Relaxed structures: P4/mmm CoPt(100) on F-43m CdTe(110)

3 cells of CoPt(100) on 1 of CdTe(110), with [011] along [1-10]; the film is strained by +1.5% and −0.3% in the plane and −0.7% along its normal. The learned potential PET-MAD placed the film on the substrate, for up to three pairs of terminations. DFT then relaxed up to 6 Å on each side of the interface, with the rest of the substrate held and the rest of the film rigid, and the same atoms of each slab alone.

The interface (10 Cd, 15 Co, 15 Pt and 10 Te atoms), relaxed in r2SCAN+rVV10:
50
Lattice="4.6152 0 0 0 6.5269 0 0 0 48" pbc="T T F"
Te 4.613 5.041 6.738
Cd 2.304 3.733 7.544
Cd 4.614 6.459 9.158
Te 2.305 1.579 9.287
Cd 2.308 3.264 11.549
Te 0 4.895 11.549
Cd 0 0 13.856
Te 2.308 1.632 13.856
Cd 2.308 3.264 16.164
Te 0 4.895 16.164
Cd 0 0 18.472
Te 2.308 1.632 18.472
Cd 2.308 3.264 20.779
Te 0 4.895 20.779
Cd 0 0 23.087
Te 2.308 1.632 23.087
Cd 2.262 3.288 25.347
Te 4.565 4.89 25.342
Te 2.085 1.853 27.82
Cd 0.378 5.891 27.888
Co 4.308 1.735 29.358
Co 1.288 3.868 29.498
Co 2.732 6.013 29.501
Pt 3.563 3.847 30.601
Pt 0.439 6.025 30.615
Pt 1.994 1.677 30.674
Co 4.295 1.665 32.018
Co 1.235 3.848 32.045
Co 2.749 6.016 32.037
Pt 1.986 1.671 33.305
Pt 3.533 3.841 33.298
Pt 0.45 6.019 33.299
Co 4.296 1.666 34.628
Co 1.219 3.842 34.628
Co 2.758 6.018 34.628
Pt 1.988 1.666 35.954
Pt 3.527 3.842 35.954
Pt 0.45 6.018 35.954
Co 4.296 1.666 37.281
Co 1.219 3.842 37.281
Co 2.758 6.018 37.281
Pt 1.988 1.666 38.608
Pt 3.527 3.842 38.608
Pt 0.45 6.018 38.608
Co 4.296 1.666 39.934
Co 1.219 3.842 39.934
Co 2.758 6.018 39.934
Pt 1.988 1.666 41.261
Pt 3.527 3.842 41.261
Pt 0.45 6.018 41.261

The strained slab of P4/mmm CoPt(100) alone (15 Co and 15 Pt atoms), relaxed in r2SCAN+rVV10:
30
Lattice="4.6152 0 0 0 6.5269 0 0 0 25.6" pbc="T T F"
Co 4.296 1.675 7.084
Co 1.219 3.85 7.084
Co 2.757 6.026 7.084
Pt 1.985 1.67 8.098
Pt 3.523 3.846 8.098
Pt 0.447 6.021 8.098
Co 4.299 1.679 9.541
Co 1.222 3.854 9.541
Co 2.761 6.03 9.541
Pt 1.99 1.675 10.817
Pt 3.528 3.851 10.817
Pt 0.451 6.026 10.817
Co 4.298 1.677 12.137
Co 1.221 3.852 12.137
Co 2.76 6.028 12.137
Pt 1.99 1.677 13.463
Pt 3.529 3.852 13.463
Pt 0.452 6.028 13.463
Co 4.298 1.677 14.79
Co 1.221 3.852 14.79
Co 2.76 6.028 14.79
Pt 1.99 1.677 16.117
Pt 3.529 3.852 16.117
Pt 0.452 6.028 16.117
Co 4.298 1.677 17.443
Co 1.221 3.852 17.443
Co 2.76 6.028 17.443
Pt 1.99 1.677 18.77
Pt 3.529 3.852 18.77
Pt 0.452 6.028 18.77

The interface (10 Cd, 15 Co, 15 Pt and 10 Te atoms), relaxed in r2SCAN+rVV10:
50
Lattice="4.6152 0 0 0 6.5269 0 0 0 48" pbc="T T F"
Te 4.613 5.041 6.667
Cd 2.304 3.733 7.473
Cd 4.614 6.459 9.087
Te 2.305 1.579 9.215
Cd 2.308 3.264 11.477
Te 0 4.895 11.477
Cd 0 0 13.785
Te 2.308 1.632 13.785
Cd 2.308 3.264 16.093
Te 0 4.895 16.093
Cd 0 0 18.4
Te 2.308 1.632 18.4
Cd 2.308 3.264 20.708
Te 0 4.895 20.708
Cd 0 0 23.015
Te 2.308 1.632 23.015
Cd 2.297 3.283 25.267
Te 4.6 4.888 25.28
Te 2.181 1.92 27.813
Cd 0.321 5.802 27.892
Pt 4.381 1.706 29.36
Pt 1.375 3.825 29.446
Pt 2.677 6.146 29.386
Co 3.613 3.93 30.75
Co 0.44 6.004 30.786
Co 2.024 1.68 30.862
Pt 4.329 1.678 32.06
Pt 1.23 3.869 32.095
Pt 2.785 6.029 32.076
Co 2.018 1.684 33.395
Co 3.544 3.84 33.391
Co 0.471 6.038 33.4
Pt 4.318 1.676 34.73
Pt 1.241 3.852 34.73
Pt 2.78 6.027 34.73
Co 2.01 1.676 36.057
Co 3.549 3.852 36.057
Co 0.472 6.027 36.057
Pt 4.318 1.676 37.384
Pt 1.241 3.852 37.384
Pt 2.78 6.027 37.384
Co 2.01 1.676 38.71
Co 3.549 3.852 38.71
Co 0.472 6.027 38.71
Pt 4.318 1.676 40.037
Pt 1.241 3.852 40.037
Pt 2.78 6.027 40.037
Co 2.01 1.676 41.364
Co 3.549 3.852 41.364
Co 0.472 6.027 41.364

The strained slab of P4/mmm CoPt(100) alone (15 Co and 15 Pt atoms), relaxed in r2SCAN+rVV10:
30
Lattice="4.6152 0 0 0 6.5269 0 0 0 25.6" pbc="T T F"
Pt 4.322 1.677 6.879
Pt 1.245 3.853 6.879
Pt 2.784 6.029 6.879
Co 2.014 1.677 8.159
Co 3.553 3.853 8.159
Co 0.476 6.028 8.159
Pt 4.322 1.677 9.5
Pt 1.245 3.853 9.5
Pt 2.784 6.029 9.5
Co 2.015 1.678 10.851
Co 3.553 3.854 10.851
Co 0.477 6.029 10.851
Pt 4.322 1.677 12.137
Pt 1.245 3.853 12.137
Pt 2.784 6.029 12.137
Co 2.015 1.677 13.463
Co 3.553 3.853 13.463
Co 0.476 6.029 13.463
Pt 4.322 1.677 14.79
Pt 1.245 3.853 14.79
Pt 2.784 6.029 14.79
Co 2.015 1.677 16.117
Co 3.553 3.853 16.117
Co 0.476 6.029 16.117
Pt 4.322 1.677 17.443
Pt 1.245 3.853 17.443
Pt 2.784 6.029 17.443
Co 2.015 1.677 18.77
Co 3.553 3.853 18.77
Co 0.476 6.029 18.77
